Relaxed structures from a DFT study of these cases:
- the reaction O-H* + MoO2Cl2 → O-MoO2Cl* + HCl at a full inhibitor layer of (dimethylamino)trimethylsilane (bound by SiMe3(NMe2) + H* → SiC3H9* + C2H7N; 2.0 per nm²), less one molecule per cell, on β-Si3N4(0001) with 6.0 OH and 6.0 NH per nm²
- MoO2Cl2 adsorbed on a full inhibitor layer of (dimethylamino)trimethylsilane (bound by SiMe3(NMe2) + H* → SiC3H9* + C2H7N; 2.0 per nm²), less one molecule per cell, on β-Si3N4(0001) with 6.0 OH and 6.0 NH per nm²
- the reaction O-[C3H9Si]* + MoO2Cl2 → O-MoOCl2(O[C3H9Si])* at a full inhibitor layer of (dimethylamino)trimethylsilane (bound by SiMe3(NMe2) + H* → SiC3H9* + C2H7N; 2.0 per nm²), less one molecule per cell, on β-Si3N4(0001) with 6.0 OH and 6.0 NH per nm²
- the reaction O-[C3H9Si]* + MoO2Cl2 → O-MoOCl2(O[C3H9Si])* at a full inhibitor layer of (dimethylamino)trimethylsilane (bound by SiMe3(NMe2) + H* → SiC3H9* + C2H7N; 2.0 per nm²) on β-Si3N4(0001) with 6.0 OH and 6.0 NH per nm²
- the reaction O-H* + MoO2Cl2 → O-MoO2Cl* + HCl at a full inhibitor layer of (dimethylamino)trimethylsilane (bound by SiMe3(NMe2) + H* → SiC3H9* + C2H7N; 2.0 per nm²) on β-Si3N4(0001) with 6.0 OH and 6.0 NH per nm²
- MoO2Cl2 adsorbed on a full inhibitor layer of (dimethylamino)trimethylsilane (bound by SiMe3(NMe2) + H* → SiC3H9* + C2H7N; 2.0 per nm²) on β-Si3N4(0001) with 6.0 OH and 6.0 NH per nm²

They can include metastable forms and reference structures, such as a clean host or a free molecule. Learned potentials proposed many of the starting structures, and made any amorphous part.

A slab (C6Cl2H52MoN60O11Si47), relaxed in r2SCAN+rVV10 with the first 60 atoms held:
179
Lattice="13.1581 0 0 -6.5791 11.3953 0 0 0 25" pbc="T T F"
H 10.907 0.976 6
H 6.859 1.361 6
H 1.971 1.461 6
H 4.328 4.775 6
H 0.28 5.159 6
H 8.55 5.26 6
H -2.251 8.573 6
H 6.859 8.958 6
H 1.971 9.058 6
H 4.546 1.866 6.36
H -0.657 2.727 6.36
H 9.269 3.005 6.359
H -2.033 5.664 6.36
H 5.922 6.525 6.36
H 2.689 6.803 6.359
H 4.546 9.463 6.36
H -0.657 10.323 6.36
H -3.89 10.602 6.359
N 8.772 0 7.197
Si 10.487 0.212 7.197
Si 7.731 1.379 7.197
Si 1.52 2.207 7.197
N -0.203 2.392 7.197
N 4.609 2.426 7.197
N 8.752 2.779 7.197
N 2.193 3.798 7.197
Si 3.908 4.011 7.197
Si 1.152 5.177 7.197
Si 8.099 6.006 7.197
N -1.97 6.225 7.197
N 6.376 6.191 7.197
N 2.173 6.577 7.197
N -4.386 7.597 7.197
Si -2.672 7.809 7.197
Si 7.731 8.975 7.197
Si 1.52 9.804 7.197
N -0.203 9.989 7.197
N 4.609 10.023 7.197
N -4.406 10.375 7.197
N 4.386 0 8.649
N 10.985 1.02 8.649
N 1.97 1.372 8.649
N 6.783 1.406 8.649
Si 5.059 1.591 8.649
Si -1.152 2.42 8.649
Si 9.251 3.586 8.649
N -2.193 3.799 8.649
N 4.406 4.818 8.649
N 0.203 5.205 8.649
N 8.549 5.171 8.649
Si -1.52 5.389 8.649
Si 5.427 6.218 8.649
Si 2.672 7.384 8.649
N 4.386 7.597 8.649
N -2.173 8.617 8.649
N 1.97 8.969 8.649
N 6.782 9.003 8.649
Si 5.059 9.188 8.649
Si -1.152 10.017 8.649
Si -3.908 11.183 8.649
N 8.77 0.003 10.11
Si 10.49 0.2 10.099
Si 7.741 1.392 10.092
Si 1.507 2.207 10.094
N -0.219 2.388 10.097
N 4.614 2.411 10.097
N 8.762 2.794 10.096
N 2.193 3.795 10.117
Si 3.911 3.999 10.1
Si 1.158 5.183 10.098
Si 8.084 6.008 10.097
N -1.957 6.212 10.103
N 6.357 6.198 10.102
N 2.177 6.589 10.097
N -4.387 7.599 10.124
Si -2.667 7.795 10.1
Si 7.736 8.987 10.101
Si 1.511 9.808 10.097
N -0.22 9.982 10.103
N 4.618 10.01 10.103
N -4.389 10.382 10.095
N 1.974 1.373 11.533
N 6.795 1.427 11.537
N 0.216 5.181 11.544
N 8.549 5.188 11.541
N 1.973 8.989 11.546
N 10.976 1.003 11.551
Si 5.078 1.586 11.555
Si -1.163 2.401 11.56
Si 9.243 3.61 11.556
N 4.401 4.801 11.555
Si -1.494 5.373 11.561
Si 5.409 6.211 11.567
Si 2.653 7.397 11.564
N -2.175 8.597 11.565
N 6.797 9.026 11.556
Si 5.072 9.183 11.571
Si -1.149 9.994 11.575
Si -3.901 11.193 11.551
N 10.961 3.793 11.661
N 4.374 7.601 11.658
N -2.182 11.388 11.67
N -0.144 2.385 12.918
N 6.424 6.195 12.928
N 2.123 6.512 12.921
Si 10.473 0.238 13.018
Si 7.726 1.352 12.996
Si 1.532 2.199 12.995
N 4.574 2.447 12.966
N 8.739 2.737 12.955
Si 3.889 4.029 13.011
Si 1.14 5.128 13.018
Si 8.101 5.999 13.015
N -1.995 6.246 12.963
Si -2.697 7.792 12.998
Si 7.722 8.938 13.024
Si 1.547 9.811 13.007
N -0.147 9.984 12.966
N 4.576 10.053 12.987
N -4.387 10.309 12.952
N 8.773 0.005 13.119
N 2.199 3.77 13.155
N 8.772 7.582 13.159
H 4.087 1.813 13.598
H 9.505 2.671 13.622
H -3.626 10.264 13.625
H -2.389 5.625 13.667
H 4.13 9.425 13.654
H -0.52 10.573 13.705
H -0.589 2.706 13.768
H 5.941 6.362 13.803
H 2.605 6.788 13.767
H 1.826 0.38 14.145
H 5.993 1.949 14.155
H 8.358 4.214 14.221
H 6.033 9.598 14.215
O 10.931 1.131 14.293
O 2.02 1.324 14.295
O 6.735 1.331 14.299
O 4.399 4.89 14.319
O 8.587 5.153 14.323
O 2.129 8.994 14.307
O 0.239 5.085 14.376
O -2.228 8.659 14.358
O 6.785 8.996 14.356
H -0.445 5.762 14.455
H 1.473 8.689 14.948
H 3.901 4.691 15.117
H 3.616 2.043 15.727
Si 10.944 1.178 15.956
H 0.197 1.765 16.069
H -0.803 3.219 16.09
O -0.036 8.635 16.125
Mo -1.71 8.682 16.14
H 8.485 1.51 16.152
H 5.338 2.105 16.224
H 9.345 3.058 16.199
Cl -2.211 6.394 16.177
H 3.649 10.218 16.204
H 5.412 10.347 16.328
O -2.118 10.467 16.36
C 9.381 2.014 16.524
C -0.734 2.188 16.452
C 4.312 1.956 16.561
C 4.468 10.828 16.597
H 1.697 0.04 17.091
H 4.077 2.748 17.279
Si 4.106 0.339 17.449
H -0.657 2.236 17.542
H 9.333 2.023 17.617
H 4.396 10.813 17.687
C 2.341 0.101 17.971
H 6.366 0.23 18.408
Cl -2.312 8.47 18.395
H 2.003 0.954 18.565
H -4.374 10.589 18.561
C 5.357 0.287 18.824
H 5.29 1.22 19.39
H -1.359 10.85 19.511
